Relaxed structures from a DFT study of the reaction O-H* + SiMe3(NMe2) → O-SiMe2(NMe2)* + CH4 (first ligand exchange) on α-cristobalite SiO2(101) with 4.9 single silanols per nm²

They can include metastable forms and reference structures, such as a clean host or a free molecule. Learned potentials proposed many of the starting structures, and made any amorphous part.

A slab (C5H31NO64Si33), relaxed in r2SCAN+rVV10 with the first 40 atoms held:
134
Lattice="12.8567 0 0 -2.0524 12.6918 0 0 0 27.5" pbc="T T F"
H 7.08 2.814 6
H 3.353 5.987 6
H -0.375 9.16 6
H 8.755 12.333 6
H 1.73 0.184 6.474
H 10.859 3.357 6.474
H 7.132 6.53 6.474
H 3.405 9.703 6.474
O 5.86 1.102 7.332
O 2.133 4.275 7.332
O 11.262 7.448 7.332
O 7.535 10.621 7.332
Si 6.589 2.542 7.355
Si 2.862 5.715 7.355
Si -0.866 8.888 7.355
Si 8.264 12.061 7.355
Si 2.254 0.295 7.843
O 9.267 0.518 7.773
Si 11.383 3.467 7.843
O 5.539 3.691 7.773
Si 7.656 6.64 7.843
O 1.812 6.864 7.773
Si 3.929 9.813 7.843
O 10.941 10.037 7.773
O 0 2.816 7.898
O 9.129 5.989 7.898
O 5.402 9.162 7.898
O 1.675 12.335 7.898
Si 5.232 0.017 8.345
O 2.383 1.84 8.29
Si 1.505 3.19 8.345
O 11.512 5.013 8.29
Si 10.634 6.363 8.345
O 7.785 8.186 8.29
Si 6.907 9.536 8.345
O 4.058 11.358 8.29
O 7.806 2.577 8.414
O 4.078 5.75 8.414
O 0.351 8.923 8.414
O 9.481 12.096 8.414
Si 10.775 11.238 8.848
Si 9.107 1.721 8.852
O 10.408 2.677 8.863
Si 5.377 4.891 8.856
O 6.68 5.846 8.864
Si 1.65 8.068 8.858
O 2.956 9.016 8.864
O -0.774 12.188 8.866
O 5.284 0.636 9.83
O 1.542 3.824 9.826
O 10.665 7.001 9.825
O 6.915 10.166 9.83
O 10.522 10.67 10.339
O 8.933 1.156 10.354
O 5.177 4.326 10.359
O 1.443 7.536 10.373
O 0.094 2.127 11.214
O 9.175 5.336 11.208
O 1.771 11.64 11.22
Si 4.612 0.363 11.268
Si 0.874 3.547 11.261
Si 9.983 6.739 11.256
O 5.48 8.496 11.267
Si 6.257 9.921 11.28
O 3.585 1.577 11.566
O -0.152 4.747 11.598
O 8.977 7.951 11.599
O 5.244 11.125 11.63
Si 9.394 1.375 11.892
Si 5.635 4.515 11.902
Si 1.896 7.724 11.919
Si 11.035 10.848 11.86
O -0.355 10.204 12.013
O 7.118 3.926 12.14
O 3.372 7.119 12.145
O 10.865 0.768 12.158
O 9.509 2.944 12.269
O 5.724 6.076 12.308
O -1.687 12.404 12.276
O 5.751 0.38 12.414
Si 12.421 1.11 12.369
O 2.023 3.544 12.4
Si 8.662 4.312 12.363
O 11.135 6.719 12.392
Si 4.92 7.473 12.4
O 1.982 9.27 12.384
O 7.431 9.933 12.393
Si 1.157 10.671 12.372
Si 3.349 2.671 12.735
Si -0.393 5.866 12.743
O 8.334 0.607 12.829
O 4.6 3.692 12.839
O 0.859 6.884 12.842
Si 8.741 9.064 12.752
O 10.013 10.064 12.846
Si 5.049 12.254 12.787
O 1.27 11.5 13.746
O -0.173 1.817 13.821
O 8.887 5.031 13.814
O 5.1 8.163 13.865
H 3.279 0.937 14.111
H 0.756 1.822 14.099
O 3.021 1.874 14.121
H -0.428 4.199 14.233
H 9.786 4.97 14.165
O -0.712 5.118 14.159
H 8.69 7.404 14.249
H 6.004 8.236 14.196
O 8.419 8.327 14.169
O 4.951 11.571 14.25
H -0.887 8.632 14.312
H 4.613 10.671 14.292
H 0.851 11.169 14.636
H 2.296 8.911 14.97
H -1.733 10.971 15.309
C -0.992 8.373 15.369
H -0.884 7.289 15.457
H -1.005 12.559 15.561
H 10.848 8.633 15.674
H 2.043 7.516 16.008
C 2.011 8.608 15.981
C -1.092 11.55 15.974
N 0.238 10.939 16.063
H 3.267 0.079 16.432
Si 0.3 9.197 16.42
H 2.776 8.972 16.67
H 2.134 11.337 16.898
C 1.134 11.773 16.873
H -1.581 11.63 16.954
H 0.772 11.887 17.903
C -0.052 8.904 18.233
H -0.047 7.833 18.45
H -1.032 9.291 18.522
H 0.698 9.37 18.876

A slab (C5H31NO64Si33), relaxed in r2SCAN+rVV10 with the first 40 atoms held:
134
Lattice="12.8567 0 0 -2.0524 12.6918 0 0 0 27.5" pbc="T T F"
H 7.08 2.814 6
H 3.353 5.987 6
H -0.375 9.16 6
H 8.755 12.333 6
H 1.73 0.184 6.474
H 10.859 3.357 6.474
H 7.132 6.53 6.474
H 3.405 9.703 6.474
O 5.86 1.102 7.332
O 2.133 4.275 7.332
O 11.262 7.448 7.332
O 7.535 10.621 7.332
Si 6.589 2.542 7.355
Si 2.862 5.715 7.355
Si -0.866 8.888 7.355
Si 8.264 12.061 7.355
Si 2.254 0.295 7.843
O 9.267 0.518 7.773
Si 11.383 3.467 7.843
O 5.539 3.691 7.773
Si 7.656 6.64 7.843
O 1.812 6.864 7.773
Si 3.929 9.813 7.843
O 10.941 10.037 7.773
O 0 2.816 7.898
O 9.129 5.989 7.898
O 5.402 9.162 7.898
O 1.675 12.335 7.898
Si 5.232 0.017 8.345
O 2.383 1.84 8.29
Si 1.505 3.19 8.345
O 11.512 5.013 8.29
Si 10.634 6.363 8.345
O 7.785 8.186 8.29
Si 6.907 9.536 8.345
O 4.058 11.358 8.29
O 7.806 2.577 8.414
O 4.078 5.75 8.414
O 0.351 8.923 8.414
O 9.481 12.096 8.414
Si 10.774 11.238 8.846
Si 9.107 1.72 8.853
O 10.408 2.677 8.862
Si 5.377 4.891 8.857
O 6.681 5.845 8.864
Si 1.65 8.068 8.858
O 2.956 9.017 8.863
O -0.775 12.187 8.867
O 5.288 0.641 9.829
O 1.528 3.819 9.831
O 10.67 7.002 9.823
O 6.923 10.169 9.828
O 10.506 10.658 10.328
O 8.936 1.155 10.356
O 5.179 4.326 10.36
O 1.45 7.536 10.374
O 0.093 2.13 11.245
O 9.202 5.322 11.208
O 1.774 11.645 11.203
Si 4.617 0.365 11.267
Si 0.875 3.549 11.277
Si 9.989 6.737 11.253
O 5.494 8.487 11.25
Si 6.266 9.914 11.275
O 3.591 1.577 11.572
O -0.143 4.753 11.63
O 8.965 7.935 11.59
O 5.247 11.112 11.63
Si 11.038 10.829 11.842
Si 9.398 1.365 11.896
Si 5.643 4.511 11.903
Si 1.908 7.733 11.918
O -0.349 10.186 11.96
O 7.129 3.927 12.133
O 3.383 7.127 12.149
O 10.868 0.755 12.161
O 9.512 2.931 12.281
O 5.732 6.072 12.311
Si 1.152 10.67 12.345
O -1.684 12.384 12.258
O 5.754 0.371 12.415
Si 12.426 1.09 12.382
O 2.037 3.549 12.403
Si 8.674 4.305 12.363
O 11.142 6.743 12.39
Si 4.935 7.473 12.392
O 1.995 9.28 12.377
O 7.437 9.925 12.393
Si 3.357 2.67 12.743
Si 8.746 9.049 12.746
O 8.336 0.593 12.828
O 4.613 3.687 12.842
Si -0.389 5.891 12.754
O 0.869 6.902 12.848
O 10.026 10.04 12.834
Si 5.05 12.24 12.786
O 1.219 11.492 13.727
O 8.895 5.034 13.811
O 5.137 8.179 13.849
O -0.167 1.753 13.85
H 3.273 0.942 14.138
H 0.758 1.744 14.138
O 3.028 1.882 14.131
H 9.794 4.981 14.163
O -0.738 5.189 14.185
H 8.673 7.374 14.225
H 6.044 8.221 14.178
O 8.435 8.308 14.163
O 4.931 11.549 14.244
H -0.372 4.313 14.345
H 4.718 10.61 14.267
H 0.813 11.05 14.579
H -1.16 9.332 14.661
H 0.327 8.48 15.098
H 2.831 9.222 15.124
H -1.52 11.587 15.343
C -0.438 9.165 15.465
N 0.169 10.442 15.861
H 2.732 12.289 15.955
C 2.719 9.072 16.201
C -0.866 11.422 16.205
H -0.97 8.685 16.297
H 2.379 8.047 16.357
H -0.408 12.376 16.47
H 3.714 9.154 16.646
Si 1.576 10.342 16.943
H -1.491 11.089 17.042
C 2.388 12.017 16.955
H 3.79 0.118 17.327
H 3.268 11.991 17.602
H 0.494 8.897 18.655
C 1.034 9.846 18.661
H 0.384 10.6 19.112
H 1.899 9.726 19.317

A slab (C5H31NO64Si33), relaxed in r2SCAN+rVV10 with the first 40 atoms held:
134
Lattice="12.8567 0 0 -2.0524 12.6918 0 0 0 27.5" pbc="T T F"
H 7.08 2.814 6
H 3.353 5.987 6
H -0.375 9.16 6
H 8.755 12.333 6
H 1.73 0.184 6.474
H 10.859 3.357 6.474
H 7.132 6.53 6.474
H 3.405 9.703 6.474
O 5.86 1.102 7.332
O 2.133 4.275 7.332
O 11.262 7.448 7.332
O 7.535 10.621 7.332
Si 6.589 2.542 7.355
Si 2.862 5.715 7.355
Si -0.866 8.888 7.355
Si 8.264 12.061 7.355
Si 2.254 0.295 7.843
O 9.267 0.518 7.773
Si 11.383 3.467 7.843
O 5.539 3.691 7.773
Si 7.656 6.64 7.843
O 1.812 6.864 7.773
Si 3.929 9.813 7.843
O 10.941 10.037 7.773
O 0 2.816 7.898
O 9.129 5.989 7.898
O 5.402 9.162 7.898
O 1.675 12.335 7.898
Si 5.232 0.017 8.345
O 2.383 1.84 8.29
Si 1.505 3.19 8.345
O 11.512 5.013 8.29
Si 10.634 6.363 8.345
O 7.785 8.186 8.29
Si 6.907 9.536 8.345
O 4.058 11.358 8.29
O 7.806 2.577 8.414
O 4.078 5.75 8.414
O 0.351 8.923 8.414
O 9.481 12.096 8.414
Si 10.776 11.239 8.846
Si 9.107 1.72 8.853
O 10.408 2.676 8.863
Si 5.376 4.892 8.858
O 6.681 5.845 8.865
Si 1.646 8.068 8.853
O 2.958 9.011 8.866
O -0.773 12.188 8.866
O 5.3 0.637 9.829
O 1.555 3.825 9.824
O 10.659 6.995 9.829
O 6.935 10.139 9.842
O 10.529 10.674 10.336
O 8.931 1.155 10.356
O 5.168 4.347 10.369
O 1.398 7.532 10.358
O 0.108 2.11 11.19
O 9.192 5.32 11.222
O 1.837 11.599 11.206
Si 4.649 0.337 11.271
Si 0.888 3.528 11.255
Si 9.996 6.726 11.27
O 5.526 8.47 11.311
Si 6.312 9.892 11.307
O 3.598 1.53 11.578
O -0.143 4.719 11.601
O 8.994 7.933 11.637
O 5.293 11.094 11.648
Si 11.071 10.853 11.847
Si 9.404 1.362 11.892
Si 5.628 4.501 11.915
Si 1.887 7.689 11.891
O 3.363 7.053 12.03
O -0.318 10.204 11.967
O 10.882 0.758 12.136
O 7.116 3.918 12.121
O 9.507 2.928 12.282
O -1.651 12.409 12.268
O 5.789 0.364 12.413
Si 12.436 1.102 12.351
O 2.037 3.509 12.394
Si 8.659 4.297 12.367
O 5.693 6.05 12.387
O 11.16 6.694 12.393
Si 4.885 7.448 12.384
O 1.995 9.225 12.387
O 7.48 9.901 12.422
Si 1.194 10.642 12.353
Si 3.356 2.63 12.737
Si -0.377 5.834 12.749
O 8.362 0.579 12.837
O 4.608 3.651 12.844
O 0.882 6.845 12.843
Si 8.811 9.057 12.795
O 10.064 10.08 12.845
Si 5.076 12.223 12.797
O 1.293 11.484 13.719
O -0.171 1.822 13.8
O 8.835 5.009 13.826
O 5.003 8.225 13.817
H 3.267 0.896 14.103
H 0.752 1.814 14.095
O 3.025 1.838 14.125
H -0.466 4.14 14.202
H 9.736 5.043 14.171
O -0.677 5.082 14.166
O 4.912 11.522 14.245
H 8.433 7.441 14.279
O 8.692 8.368 14.254
H -0.75 8.609 14.314
H 4.988 10.562 14.261
H 4.553 7.842 14.575
H 0.927 11.143 14.624
H 2.435 8.99 14.908
H -0.716 7.251 15.438
C -0.83 8.335 15.369
H -1.609 10.925 15.384
H -0.886 12.516 15.64
H 11.012 8.577 15.69
H 2.214 7.514 15.86
C 2.187 8.607 15.9
C -0.956 11.5 16.04
N 0.382 10.9 16.085
H 3.402 0.046 16.436
Si 0.471 9.156 16.404
H 2.954 8.94 16.603
H 2.307 11.313 16.839
C 1.302 11.733 16.866
H -1.419 11.563 17.033
H 0.984 11.83 17.912
C 0.191 8.813 18.219
H 0.234 7.739 18.415
H -0.791 9.164 18.544
H 0.945 9.291 18.848

A slab (C5H31NO64Si33), relaxed in r2SCAN+rVV10 with the first 40 atoms held:
134
Lattice="12.8567 0 0 -2.0524 12.6918 0 0 0 27.5" pbc="T T F"
H 7.08 2.814 6
H 3.353 5.987 6
H -0.375 9.16 6
H 8.755 12.333 6
H 1.73 0.184 6.474
H 10.859 3.357 6.474
H 7.132 6.53 6.474
H 3.405 9.703 6.474
O 5.86 1.102 7.332
O 2.133 4.275 7.332
O 11.262 7.448 7.332
O 7.535 10.621 7.332
Si 6.589 2.542 7.355
Si 2.862 5.715 7.355
Si -0.866 8.888 7.355
Si 8.264 12.061 7.355
Si 2.254 0.294 7.843
O 9.266 0.518 7.774
Si 11.383 3.467 7.843
O 5.539 3.691 7.774
Si 7.656 6.64 7.843
O 1.812 6.864 7.774
Si 3.929 9.813 7.843
O 10.942 10.037 7.774
O 0 2.816 7.898
O 9.129 5.989 7.898
O 5.402 9.162 7.898
O 1.675 12.335 7.898
Si 5.232 0.017 8.345
O 2.383 1.84 8.29
Si 1.505 3.19 8.345
O 11.512 5.013 8.29
Si 10.634 6.363 8.345
O 7.785 8.186 8.29
Si 6.907 9.536 8.345
O 4.058 11.358 8.29
O 7.806 2.577 8.414
O 4.078 5.75 8.414
O 0.351 8.923 8.414
O 9.48 12.096 8.414
Si 10.775 11.238 8.849
Si 9.107 1.72 8.852
O 10.408 2.677 8.863
Si 5.377 4.891 8.857
O 6.68 5.846 8.864
Si 1.65 8.068 8.858
O 2.956 9.016 8.864
O -0.774 12.188 8.866
O 5.284 0.637 9.829
O 1.542 3.824 9.827
O 10.663 7 9.825
O 6.916 10.167 9.829
O 10.524 10.671 10.34
O 8.932 1.153 10.354
O 5.178 4.327 10.36
O 1.444 7.535 10.372
O 0.091 2.13 11.216
O 9.173 5.338 11.212
O 1.768 11.644 11.217
Si 4.613 0.366 11.267
Si 0.873 3.549 11.262
Si 9.982 6.741 11.257
O 5.481 8.497 11.264
Si 6.257 9.922 11.278
O 3.587 1.581 11.564
O -0.15 4.751 11.599
O 8.977 7.953 11.602
O 5.242 11.126 11.627
Si 9.392 1.373 11.891
Si 5.635 4.517 11.904
Si 1.897 7.725 11.918
Si 11.036 10.85 11.862
O -0.354 10.207 12.014
O 7.117 3.927 12.144
O 3.373 7.12 12.145
O 10.864 0.766 12.157
O 9.508 2.942 12.266
O 5.725 6.078 12.31
O -1.686 12.407 12.276
O 5.75 0.381 12.413
Si 12.419 1.111 12.37
O 2.022 3.544 12.401
Si 8.662 4.311 12.365
O 11.135 6.72 12.392
Si 4.921 7.475 12.399
O 1.984 9.273 12.379
O 7.43 9.936 12.392
Si 1.159 10.673 12.37
Si 3.349 2.672 12.735
Si -0.392 5.87 12.744
O 8.333 0.605 12.829
O 4.599 3.695 12.84
O 0.858 6.889 12.842
Si 8.741 9.068 12.753
O 10.012 10.068 12.845
Si 5.048 12.252 12.786
O 1.277 11.502 13.744
O -0.177 1.817 13.823
O 8.892 5.023 13.818
O 5.102 8.17 13.862
H 3.28 0.936 14.109
H 0.749 1.814 14.108
O 3.024 1.873 14.12
H -0.429 4.202 14.235
H 9.793 4.967 14.163
O -0.711 5.123 14.161
H 6.007 8.243 14.192
O 8.414 8.336 14.171
O 4.946 11.564 14.246
H 8.701 7.42 14.263
H -0.888 8.668 14.298
H 4.623 10.659 14.28
H 0.896 11.154 14.643
H 2.319 8.864 14.955
H -0.957 7.322 15.437
C -1.006 8.411 15.354
H -1.649 11.057 15.392
H 10.85 8.722 15.662
H -0.838 12.601 15.676
H 1.995 7.422 15.906
C 2.013 8.514 15.944
N 0.337 10.909 16.09
C -0.965 11.583 16.058
Si 0.328 9.158 16.41
H 1.409 12.685 16.462
H 2.788 8.8 16.657
H 2.279 11.202 16.858
C 1.3 11.681 16.883
H -1.424 11.654 17.052
H 0.984 11.787 17.929
C -0.023 8.841 18.217
H -0.052 7.766 18.414
H -0.988 9.254 18.52
H 0.746 9.269 18.864

A slab (H16O64Si32), relaxed in r2SCAN+rVV10 with the first 40 atoms held:
112
Lattice="12.8567 0 0 -2.0524 12.6918 0 0 0 27.5" pbc="T T F"
H 7.08 2.814 6
H 3.353 5.987 6
H -0.375 9.16 6
H 8.755 12.333 6
H 1.73 0.184 6.474
H 10.859 3.357 6.474
H 7.132 6.53 6.474
H 3.405 9.703 6.474
O 5.86 1.102 7.332
O 2.133 4.275 7.332
O 11.262 7.448 7.332
O 7.535 10.621 7.332
Si 6.589 2.542 7.355
Si 2.862 5.715 7.355
Si -0.866 8.888 7.355
Si 8.264 12.061 7.355
Si 2.254 0.294 7.843
O 9.266 0.518 7.774
Si 11.383 3.467 7.843
O 5.539 3.691 7.774
Si 7.656 6.64 7.843
O 1.812 6.864 7.774
Si 3.929 9.813 7.843
O 10.942 10.037 7.774
O 0 2.816 7.898
O 9.129 5.989 7.898
O 5.402 9.162 7.898
O 1.675 12.335 7.898
Si 5.232 0.017 8.345
O 2.383 1.84 8.29
Si 1.505 3.19 8.345
O 11.512 5.013 8.29
Si 10.634 6.363 8.345
O 7.785 8.186 8.29
Si 6.907 9.536 8.345
O 4.058 11.358 8.29
O 7.806 2.577 8.414
O 4.078 5.75 8.414
O 0.351 8.923 8.414
O 9.48 12.096 8.414
Si 10.775 11.237 8.85
Si 9.107 1.72 8.853
O 10.408 2.676 8.863
Si 5.378 4.893 8.855
O 6.68 5.848 8.863
Si 1.65 8.066 8.855
O 2.953 9.021 8.865
O -0.774 12.187 8.866
O 5.257 0.623 9.841
O 1.533 3.827 9.825
O 10.666 7.008 9.821
O 6.926 10.181 9.821
O 10.53 10.662 10.338
O 8.93 1.153 10.353
O 5.19 4.331 10.359
O 1.454 7.512 10.362
O 0.111 2.131 11.237
O 9.201 5.336 11.212
O 5.466 8.52 11.232
Si 4.611 0.398 11.3
Si 0.87 3.562 11.267
Si 9.988 6.75 11.255
Si 6.257 9.935 11.264
O 1.73 11.694 11.302
O 3.611 1.627 11.615
O -0.164 4.756 11.604
O 8.967 7.952 11.59
O 5.246 11.143 11.608
Si 9.405 1.369 11.888
Si 5.666 4.544 11.895
Si 1.917 7.696 11.903
Si 11.034 10.837 11.864
O -0.354 10.189 12.017
O 10.877 0.759 12.138
O 7.138 3.936 12.139
O 3.397 7.104 12.135
O 9.522 2.937 12.263
O 5.775 6.11 12.275
O 2.008 9.252 12.34
O -1.675 12.395 12.268
O 5.765 0.399 12.429
Si 12.431 1.1 12.377
O 2.029 3.595 12.395
Si 8.686 4.311 12.366
O 11.145 6.754 12.386
Si 4.942 7.489 12.375
O 7.422 9.94 12.384
Si 1.159 10.625 12.371
Si -0.397 5.883 12.745
Si 8.73 9.064 12.746
O 8.347 0.601 12.829
Si 3.36 2.748 12.757
O 4.617 3.76 12.845
O 0.876 6.878 12.836
O 10.007 10.054 12.839
Si 5.058 12.252 12.783
O -0.184 1.786 13.836
O 8.915 5.023 13.817
O 5.143 8.194 13.832
O 1.288 11.364 13.819
H 0.725 1.747 14.167
O 3.012 2.03 14.177
H 9.816 4.969 14.166
O -0.75 5.166 14.164
H 6.046 8.193 14.178
O 8.377 8.325 14.153
H 4.853 10.577 14.24
O 4.914 11.537 14.224
H -0.383 4.29 14.324
H 8.69 7.42 14.267
H 3.461 1.199 14.368
H 1.274 10.818 14.608

A slab (C4H27NO64Si33), relaxed in r2SCAN+rVV10 with the first 40 atoms held:
129
Lattice="12.8567 0 0 -2.0524 12.6918 0 0 0 27.5" pbc="T T F"
H 7.08 2.814 6
H 3.353 5.987 6
H -0.375 9.16 6
H 8.755 12.333 6
H 1.73 0.184 6.474
H 10.859 3.357 6.474
H 7.132 6.53 6.474
H 3.405 9.703 6.474
O 5.86 1.102 7.332
O 2.133 4.275 7.332
O 11.262 7.448 7.332
O 7.535 10.621 7.332
Si 6.589 2.542 7.355
Si 2.862 5.715 7.355
Si -0.866 8.888 7.355
Si 8.264 12.061 7.355
Si 2.254 0.295 7.843
O 9.267 0.518 7.773
Si 11.383 3.467 7.843
O 5.539 3.691 7.773
Si 7.656 6.64 7.843
O 1.812 6.864 7.773
Si 3.929 9.813 7.843
O 10.941 10.037 7.773
O 0 2.816 7.898
O 9.129 5.989 7.898
O 5.402 9.162 7.898
O 1.675 12.335 7.898
Si 5.232 0.017 8.345
O 2.383 1.84 8.29
Si 1.505 3.19 8.345
O 11.512 5.013 8.29
Si 10.634 6.363 8.345
O 7.785 8.186 8.29
Si 6.907 9.536 8.345
O 4.058 11.358 8.29
O 7.806 2.577 8.414
O 4.078 5.75 8.414
O 0.351 8.923 8.414
O 9.481 12.096 8.414
Si 9.107 1.721 8.848
Si 10.776 11.238 8.85
O 10.408 2.678 8.863
Si 5.377 4.888 8.854
O 6.678 5.846 8.865
Si 1.651 8.069 8.862
O 2.957 9.018 8.862
O -0.775 12.189 8.865
O 5.285 0.654 9.822
O 1.532 3.826 9.827
O 10.659 7.004 9.824
O 6.907 10.16 9.833
O 8.927 1.151 10.348
O 5.182 4.286 10.342
O 10.529 10.673 10.342
O 1.466 7.553 10.386
Si 4.594 0.378 11.247
O 0.066 2.164 11.236
O 9.163 5.363 11.223
O 1.773 11.646 11.188
Si 0.866 3.573 11.269
Si 9.974 6.764 11.258
O 5.481 8.523 11.319
Si 6.261 9.943 11.292
O 3.553 1.58 11.544
O -0.138 4.791 11.608
O 8.971 7.981 11.595
O 5.259 11.164 11.623
Si 9.397 1.386 11.878
Si 5.64 4.49 11.883
Si 1.913 7.75 11.937
Si 11.049 10.866 11.862
O -0.335 10.241 12.007
O 7.124 3.908 12.141
O 10.858 0.761 12.151
O 9.527 2.956 12.238
O 5.727 6.057 12.24
O 3.38 7.133 12.189
O -1.68 12.429 12.258
O 5.731 0.414 12.398
Si 12.41 1.121 12.374
O 2.023 3.557 12.401
Si 8.665 4.315 12.361
O 11.128 6.755 12.393
Si 4.941 7.455 12.421
O 2.007 9.299 12.395
O 7.444 9.98 12.394
Si 1.175 10.691 12.367
Si 3.339 2.667 12.724
Si -0.395 5.911 12.75
Si 8.748 9.097 12.749
O 8.326 0.641 12.827
O 4.605 3.673 12.829
O 10.03 10.08 12.846
Si 5.034 12.294 12.76
O 0.854 6.93 12.854
O 1.245 11.535 13.742
O -0.209 1.804 13.839
O 8.892 5 13.827
O 5.18 8.035 13.918
H 3.149 0.891 14.041
O 3.039 1.856 14.109
H 0.701 1.765 14.165
H 9.803 4.972 14.152
O -0.74 5.177 14.165
H 6.095 8.212 14.172
O 8.4 8.363 14.162
O 4.866 11.581 14.19
H -0.394 4.286 14.291
H 8.71 7.458 14.276
H 1.915 11.34 14.503
H 3.525 9.256 15.055
H 5.339 1.41 15.35
H 1.825 9.2 15.545
H 7.067 1.52 15.681
Si 4.322 11.874 15.709
C 2.81 9.6 15.802
N 2.755 11.071 15.819
C 6.145 1.003 15.965
H 5.708 10.063 16.642
H 0.837 11.121 16.669
H 3.099 9.194 16.779
C 1.827 11.551 16.847
H 6.503 11.626 16.813
H 1.737 12.636 16.799
C 5.54 11.116 16.881
H 5.936 1.257 17.007
H 5.201 11.178 17.918
H 2.142 11.267 17.859

A slab (C4H27NO64Si33), relaxed in r2SCAN+rVV10 with the first 40 atoms held:
129
Lattice="12.8567 0 0 -2.0524 12.6918 0 0 0 27.5" pbc="T T F"
H 7.08 2.814 6
H 3.353 5.987 6
H -0.375 9.16 6
H 8.755 12.333 6
H 1.73 0.184 6.474
H 10.859 3.357 6.474
H 7.132 6.53 6.474
H 3.405 9.703 6.474
O 5.86 1.102 7.332
O 2.133 4.275 7.332
O 11.262 7.448 7.332
O 7.535 10.621 7.332
Si 6.589 2.542 7.355
Si 2.862 5.715 7.355
Si -0.866 8.888 7.355
Si 8.264 12.061 7.355
Si 2.254 0.295 7.843
O 9.267 0.518 7.773
Si 11.383 3.467 7.843
O 5.539 3.691 7.773
Si 7.656 6.64 7.843
O 1.812 6.864 7.773
Si 3.929 9.813 7.843
O 10.941 10.037 7.773
O 0 2.816 7.898
O 9.129 5.989 7.898
O 5.402 9.162 7.898
O 1.675 12.335 7.898
Si 5.232 0.017 8.345
O 2.383 1.84 8.29
Si 1.505 3.19 8.345
O 11.512 5.013 8.29
Si 10.634 6.363 8.345
O 7.785 8.186 8.29
Si 6.907 9.536 8.345
O 4.058 11.358 8.29
O 7.806 2.577 8.414
O 4.078 5.75 8.414
O 0.351 8.923 8.414
O 9.481 12.096 8.414
Si 10.775 11.238 8.848
Si 9.107 1.72 8.853
O 10.408 2.677 8.863
Si 5.378 4.893 8.853
O 6.681 5.847 8.863
Si 1.65 8.066 8.856
O 2.954 9.02 8.863
O -0.774 12.187 8.866
O 5.255 0.622 9.843
O 1.534 3.827 9.825
O 10.665 7.006 9.822
O 6.93 10.176 9.823
O 10.519 10.664 10.335
O 8.932 1.154 10.355
O 5.189 4.33 10.356
O 1.461 7.508 10.363
O 0.102 2.129 11.225
O 9.196 5.334 11.212
O 5.455 8.521 11.229
Si 4.602 0.386 11.299
Si 0.862 3.559 11.261
Si 9.984 6.748 11.254
Si 6.253 9.933 11.261
O 1.732 11.681 11.296
O 3.606 1.621 11.616
O -0.172 4.754 11.596
O 8.961 7.949 11.589
O 5.248 11.146 11.599
Si 9.399 1.369 11.892
Si 5.659 4.546 11.892
Si 1.912 7.711 11.907
Si 11.031 10.838 11.858
O -0.364 10.184 12.004
O 7.131 3.938 12.142
O 10.871 0.761 12.15
O 3.39 7.113 12.159
O 9.514 2.936 12.27
O 5.768 6.112 12.273
O 2.007 9.266 12.325
O -1.682 12.395 12.267
O 5.755 0.394 12.435
Si 12.427 1.103 12.372
O 2.016 3.585 12.396
Si 8.679 4.312 12.367
O 11.138 6.751 12.389
Si 4.938 7.493 12.377
O 7.412 9.929 12.39
Si 1.144 10.633 12.388
Si -0.399 5.883 12.737
Si 8.727 9.061 12.744
O 8.339 0.599 12.83
Si 3.354 2.746 12.751
O 4.608 3.763 12.841
O 0.87 6.88 12.83
O 9.998 10.058 12.836
Si 5.05 12.248 12.777
O -0.175 1.802 13.825
O 8.908 5.027 13.818
O 5.169 8.197 13.833
O 1.227 11.349 13.828
H 0.746 1.799 14.125
O 3.011 2.034 14.177
H 9.809 4.971 14.166
O -0.742 5.154 14.156
H 6.078 8.179 14.166
O 8.395 8.322 14.157
H 4.928 10.551 14.213
O 4.899 11.514 14.212
H -0.402 4.262 14.287
H 8.696 7.411 14.257
H 3.5 1.23 14.384
H 2.284 7.725 15.019
H -1.678 10.932 15.016
H 3.015 9.311 15.254
H -0.1 7.428 15.423
Si 0.788 10.933 15.387
H -1.083 12.519 15.488
C 2.254 8.629 15.637
N 0.94 9.244 15.591
C -0.972 11.448 15.671
H -1.095 8.814 15.883
C -0.118 8.35 16.014
H 3.01 11.745 16.127
H 3.832 0.286 16.394
C 1.976 11.902 16.442
H 2.538 8.343 16.66
H -1.277 11.261 16.703
H -0.015 8.061 17.07
H 1.89 11.613 17.491
